Relaxed surfaces of Fe2RhBO6 (P212121)

Miller indices refer to the conventional cell with roughly a = 10.1 Å, b = 8.6 Å, c = 4.5 Å. A slab's termination, or an adsorbate's site, needn't be the most stable one. Unless it was free, the lattice is the bulk crystal's, which may come from another functional.

A (100) slab (8 B, 16 Fe, 48 O and 8 Rh atoms), relaxed in r2SCAN+U:
80
Lattice="4.4821 0 0 0 8.5789 0 0 0 33.8075" pbc="T T F"
O 0.059 4.959 7.186
O 4.398 7.952 7.189
O 4.38 2.157 7.723
Fe 3.673 6.408 7.816
Fe 0.956 0.492 8.118
Rh 1.083 3.714 8.194
O 2.165 5.304 8.915
O 2.287 2.118 9.045
B 3.71 2.121 9.019
O 2.094 7.668 9.007
B 1.514 6.465 9.63
O 0.069 6.45 9.657
O 4.341 0.963 9.756
O 4.43 3.325 9.76
Rh 3.409 4.912 10.514
Fe 3.361 8.06 10.613
Fe 1.26 2.121 10.966
O 2.125 6.409 11.021
O 2.341 3.548 11.514
O 2.205 0.621 11.551
O 0.003 4.905 12.21
O 4.371 7.837 12.214
O 0.124 2.125 12.717
Fe 0.986 6.418 12.74
Fe 3.312 3.75 13.14
Rh 3.313 0.625 13.222
O 2.34 5.265 14.007
O 2.296 7.615 13.971
B 0.742 2.148 14.1
O 2.177 2.163 14.114
B 2.981 6.435 14.665
O 4.416 6.423 14.657
O 0.061 0.97 14.805
O 0.099 3.319 14.756
Fe 1.073 4.825 15.625
Rh 1.072 7.959 15.561
Fe 3.239 2.164 16.035
O 2.365 6.455 16.05
O 2.249 3.671 16.549
O 2.144 0.739 16.564
O 0.097 5.028 17.243
O 4.475 7.96 17.259
O 4.358 2.166 17.757
Fe 3.484 6.453 17.772
Fe 1.168 0.535 18.182
Rh 1.169 3.67 18.246
O 2.18 5.259 19.002
B 3.742 2.146 19.142
O 2.142 7.608 19.051
O 2.308 2.134 19.151
B 1.499 6.438 19.708
O 0.065 6.452 19.694
O 4.384 0.976 19.8
O 4.427 3.326 19.836
Rh 3.411 4.915 20.586
Fe 3.412 8.039 20.668
Fe 1.255 2.128 21.067
O 2.117 6.415 21.09
O 2.238 0.616 21.598
O 2.352 3.547 21.593
O 0.036 4.911 22.256
O 4.382 7.837 22.293
O 0.116 2.119 22.787
Fe 0.981 6.41 22.841
Fe 3.362 3.771 23.194
Rh 3.314 0.623 23.293
O 2.293 7.614 24.048
O 2.382 5.252 24.051
B 0.727 2.176 24.178
O 2.172 2.161 24.151
O 0.147 3.378 24.801
B 3.013 6.41 24.788
O 4.437 6.407 24.763
O 0.076 1.014 24.892
Rh 1.158 8.003 25.614
Fe 1.285 4.781 25.69
Fe 3.05 2.119 25.992
O 2.343 6.447 26.084
O 2.182 0.669 26.621
O 2.325 3.662 26.618

A (100) slab (12 B, 24 Fe, 72 O and 12 Rh atoms), relaxed in r2SCAN+U with the first 48 atoms held:
120
Lattice="4.4821 0 0 0 8.5789 0 0 0 43.8803" pbc="T T F"
Fe 3.237 2.162 16.035
O 2.367 6.457 16.051
O 2.248 3.67 16.549
O 2.142 0.738 16.565
O 0.099 5.027 17.243
O 4.475 7.959 17.258
O 4.357 2.167 17.757
Fe 3.486 6.451 17.773
Fe 1.168 0.535 18.183
Rh 1.17 3.669 18.247
O 2.185 5.254 19.004
O 2.141 7.603 19.047
B 3.74 2.147 19.141
O 2.306 2.135 19.15
O 0.065 6.444 19.694
B 1.499 6.432 19.703
O 4.382 0.975 19.796
O 4.427 3.324 19.84
Rh 3.411 4.91 20.597
Fe 3.409 8.044 20.661
Fe 1.245 2.128 21.071
O 2.116 6.411 21.087
O 2.234 0.619 21.586
O 2.34 3.551 21.601
O 0.007 4.909 22.294
O 4.383 7.841 22.279
O 0.125 2.122 22.793
Fe 0.996 6.417 22.809
Fe 3.314 3.754 23.219
Rh 3.313 0.621 23.284
O 2.297 7.614 24.04
O 2.341 5.265 24.084
B 0.742 2.143 24.178
O 2.176 2.155 24.187
B 2.983 6.436 24.739
O 4.417 6.424 24.73
O 0.1 3.314 24.833
O 0.056 0.965 24.876
Rh 1.072 7.958 25.633
Fe 1.073 4.825 25.698
Fe 3.237 2.162 26.108
O 2.367 6.457 26.124
O 2.142 0.738 26.638
O 2.248 3.67 26.622
O 0.099 5.027 27.315
O 4.475 7.959 27.331
O 4.357 2.167 27.829
Fe 3.486 6.451 27.845
O 0.059 4.959 7.186
O 4.398 7.952 7.189
O 4.38 2.157 7.723
Fe 3.673 6.408 7.816
Fe 0.956 0.492 8.118
Rh 1.083 3.714 8.194
O 2.165 5.304 8.915
O 2.287 2.118 9.045
B 3.71 2.121 9.019
O 2.094 7.668 9.007
B 1.514 6.465 9.63
O 0.069 6.45 9.657
O 4.341 0.963 9.756
O 4.43 3.325 9.76
Rh 3.409 4.912 10.514
Fe 3.361 8.06 10.613
Fe 1.26 2.121 10.966
O 2.125 6.409 11.021
O 2.341 3.548 11.514
O 2.205 0.622 11.551
O 0.003 4.905 12.21
O 4.371 7.837 12.214
O 0.124 2.126 12.717
Fe 0.986 6.418 12.74
Fe 3.312 3.75 13.14
Rh 3.313 0.625 13.222
O 2.34 5.265 14.007
O 2.296 7.615 13.971
B 0.742 2.148 14.1
O 2.177 2.163 14.114
B 2.981 6.436 14.665
O 4.416 6.423 14.657
O 0.061 0.97 14.805
O 0.099 3.319 14.756
Fe 1.073 4.825 15.625
Rh 1.072 7.959 15.561
Fe 1.168 0.535 28.255
Rh 1.169 3.67 28.319
O 2.18 5.259 29.075
O 2.142 7.608 29.124
O 2.308 2.134 29.224
B 3.742 2.146 29.215
B 1.499 6.438 29.78
O 0.065 6.452 29.766
O 4.384 0.976 29.873
O 4.427 3.326 29.909
Rh 3.411 4.915 30.659
Fe 3.412 8.039 30.74
Fe 1.255 2.128 31.14
O 2.117 6.415 31.163
O 2.238 0.616 31.67
O 2.352 3.547 31.666
O 0.036 4.911 32.329
O 4.382 7.837 32.366
O 0.116 2.119 32.86
Fe 0.981 6.41 32.914
Fe 3.362 3.771 33.267
Rh 3.314 0.623 33.366
O 2.382 5.252 34.124
O 2.293 7.614 34.121
O 2.172 2.161 34.223
B 0.727 2.176 34.25
O 4.437 6.407 34.836
O 0.147 3.378 34.874
B 3.013 6.41 34.861
O 0.076 1.014 34.965
Rh 1.158 8.003 35.686
Fe 1.285 4.781 35.762
Fe 3.05 2.119 36.064
O 2.343 6.447 36.157
O 2.182 0.669 36.694
O 2.325 3.663 36.691
